Relaxed structures: Cmcm CaSO4(010) on P21/c LaVO4(001)

1 cell of CaSO4(010) on 1 of LaVO4(001), with [100] along [100]; the film is strained by +4.1% and −3.4% in the plane and +0.2% along its normal. The learned potential PET-MAD placed the film on the substrate, for up to three pairs of terminations. DFT then relaxed up to 6 Å on each side of the interface, with the rest of the substrate held and the rest of the film rigid, and the same atoms of each slab alone.

The interface (12 Ca, 12 La, 96 O, 12 S and 12 V atoms), relaxed in r2SCAN+rVV10:
144
Lattice="6.707 0 0 0 7.2579 0 0 0 53.76" pbc="T T F"
O 3.799 4.621 7.451
O 3.355 1.456 8.043
O 1.444 6.176 8.121
V 2.485 4.872 8.487
O 1.301 3.582 8.674
La 5.758 4.83 8.862
O 5.638 7.222 8.901
La 1.194 1.166 9.211
V 4.459 1.186 9.245
O 5.48 2.527 9.642
O 3.42 5.187 9.905
O 3.435 0.877 10.586
O 1.069 6.583 10.866
O 0.88 2.116 11.446
O 5.733 4.795 11.393
V 6.675 6.089 12.041
La 3.283 6.136 12.135
O 3.135 3.654 12.376
O 5.528 0.034 12.456
La 5.341 2.502 12.533
V 1.964 2.448 12.719
O 2.899 1.128 13.285
O 1.052 5.652 13.261
O 0.87 2.857 13.945
O 5.294 4.401 14.165
O 5.112 1.606 14.849
O 3.265 6.13 14.825
V 4.216 4.827 15.407
La 0.826 4.766 15.567
O 0.661 7.24 15.71
O 3.056 3.611 15.788
La 2.89 1.137 15.931
V 6.207 1.198 16.092
O 5.312 5.235 16.65
O 0.452 2.501 16.674
O 5.13 0.772 17.334
O 2.847 6.486 17.554
O 2.665 2.023 18.238
O 0.817 4.757 18.214
V 1.769 6.06 18.796
La 5.086 6.121 18.957
O 4.921 3.647 19.1
O 0.608 0.018 19.178
La 0.443 2.492 19.321
V 3.76 2.431 19.481
O 2.865 5.652 20.039
O 4.712 1.128 20.063
O 2.682 2.857 20.723
O 0.4 4.401 20.943
O 0.217 1.606 21.627
O 5.077 6.13 21.603
V 6.019 4.821 22.17
La 2.646 4.764 22.363
O 2.4 7.236 22.471
O 4.867 3.603 22.578
La 4.658 1.123 22.733
V 1.264 1.19 22.895
O 0.413 5.23 23.403
O 2.254 2.462 23.511
O 0.102 0.735 24.054
O 4.487 6.311 24.182
O 4.516 1.686 25.192
O 2.507 4.739 25.16
V 3.401 6.156 25.501
La 6.695 6.091 25.616
O 6.705 3.539 25.656
O 2.162 0.082 25.752
La 2.292 2.479 26.168
V 5.598 2.418 26.322
O 4.455 6.029 26.785
O 6.644 1.348 27.209
O 4.422 3.208 27.241
O 2.103 4.684 28.018
O 6.468 5.159 27.967
O 2.674 1.476 28.619
Ca 4.303 4.838 28.87
S 0.909 4.916 28.859
O 4.347 7.136 29.451
S 3.682 1.168 29.688
Ca 0.445 1.283 29.716
O 0.639 3.72 29.685
O 1.049 6.099 29.733
O 4.743 2.199 29.791
O 2.886 1.133 30.946
O 2.911 4.65 30.954
O 5.26 4.849 31.147
S 4.009 4.766 31.93
Ca 0.714 4.865 31.896
O 0.442 0.044 32.112
O 0.476 2.417 32.141
O 3.995 3.589 32.824
O 3.842 5.978 32.768
S 0.485 1.22 33.007
Ca 3.832 1.179 33.082
O 1.668 1.204 33.919
O 6.022 1.204 33.918
O 1.67 4.833 34.085
O 6.02 4.832 34.086
S 0.492 4.829 34.978
Ca 3.845 4.829 34.97
O 3.846 2.408 35.27
O 3.845 7.25 35.27
O 0.493 3.623 35.832
O 0.49 6.037 35.832
Ca 0.491 1.2 36.132
S 3.846 1.2 36.122
O 2.668 1.204 37.014
O 5.021 1.204 37.015
O 2.667 4.832 37.182
O 5.023 4.833 37.182
Ca 0.491 4.829 38.067
S 3.846 4.829 38.075
O 0.492 2.408 38.366
O 0.491 7.25 38.367
O 3.846 3.623 38.928
O 3.843 6.037 38.928
S 0.492 1.2 39.218
Ca 3.845 1.2 39.229
O 1.668 1.204 40.112
O 6.022 1.204 40.111
O 1.67 4.833 40.278
O 6.02 4.832 40.279
S 0.492 4.831 41.164
Ca 3.844 4.831 41.216
O 3.847 0.003 41.442
O 3.847 2.4 41.443
O 0.492 3.636 42.037
O 0.492 6.023 42.041
S 3.846 1.201 42.304
Ca 0.49 1.201 42.372
O 2.667 1.201 43.199
O 5.022 1.2 43.202
O 2.667 4.82 43.476
O 5.019 4.833 43.466
Ca 0.489 4.828 44.16
S 3.847 4.825 44.395
O 0.494 2.411 44.584
O 0.497 7.25 44.586
O 3.858 3.613 45.221
O 3.844 6.037 45.223
Ca 3.84 1.195 45.357
S 0.49 1.203 45.477
O 1.708 1.206 46.299
O 5.973 1.202 46.289

The strained slab of Cmcm CaSO4(010) alone (12 Ca, 48 O and 12 S atoms), relaxed in r2SCAN+rVV10:
72
Lattice="6.707 0 0 0 7.2579 0 0 0 32" pbc="T T F"
O 1.703 4.836 6.819
O 5.968 4.834 6.821
S 0.483 4.835 7.637
Ca 3.836 4.832 7.754
O 3.834 2.416 7.894
O 3.841 7.248 7.895
O 0.484 3.627 8.531
O 0.483 6.042 8.532
S 3.837 1.203 8.719
Ca 0.483 1.206 8.942
O 2.661 1.201 9.644
O 5.012 1.207 9.646
O 2.659 4.834 9.905
O 5.013 4.832 9.905
Ca 0.483 4.835 10.734
S 3.836 4.833 10.803
O 0.484 0.013 11.057
O 0.484 2.399 11.055
O 3.836 3.636 11.666
O 3.838 6.032 11.666
S 0.484 1.207 11.932
Ca 3.837 1.205 11.89
O 1.66 1.208 12.821
O 6.014 1.208 12.82
O 1.662 4.837 12.987
O 6.013 4.836 12.988
S 0.485 4.833 13.88
Ca 3.837 4.833 13.872
O 3.838 2.412 14.172
O 3.837 7.254 14.172
O 0.485 3.627 14.734
O 0.482 6.041 14.734
Ca 0.483 1.204 15.034
S 3.838 1.204 15.024
O 2.66 1.208 15.916
O 5.013 1.208 15.917
O 2.659 4.836 16.084
O 5.015 4.837 16.084
Ca 0.483 4.833 16.969
S 3.838 4.833 16.977
O 0.485 2.412 17.268
O 0.483 7.254 17.269
O 3.839 3.627 17.83
O 3.835 6.041 17.83
S 0.484 1.204 18.12
Ca 3.837 1.204 18.131
O 1.66 1.208 19.014
O 6.014 1.208 19.013
O 1.662 4.837 19.18
O 6.013 4.836 19.181
S 0.484 4.835 20.066
Ca 3.836 4.835 20.118
O 3.839 0.007 20.343
O 3.839 2.404 20.345
O 0.484 3.64 20.939
O 0.484 6.027 20.943
S 3.838 1.205 21.206
Ca 0.482 1.205 21.274
O 2.659 1.205 22.101
O 5.014 1.204 22.104
O 2.659 4.824 22.378
O 5.011 4.837 22.368
Ca 0.481 4.832 23.061
S 3.839 4.829 23.297
O 0.486 2.415 23.486
O 0.489 7.254 23.487
O 3.85 3.617 24.122
O 3.836 6.041 24.125
Ca 3.832 1.199 24.259
S 0.482 1.207 24.379
O 1.7 1.21 25.201
O 5.965 1.206 25.191
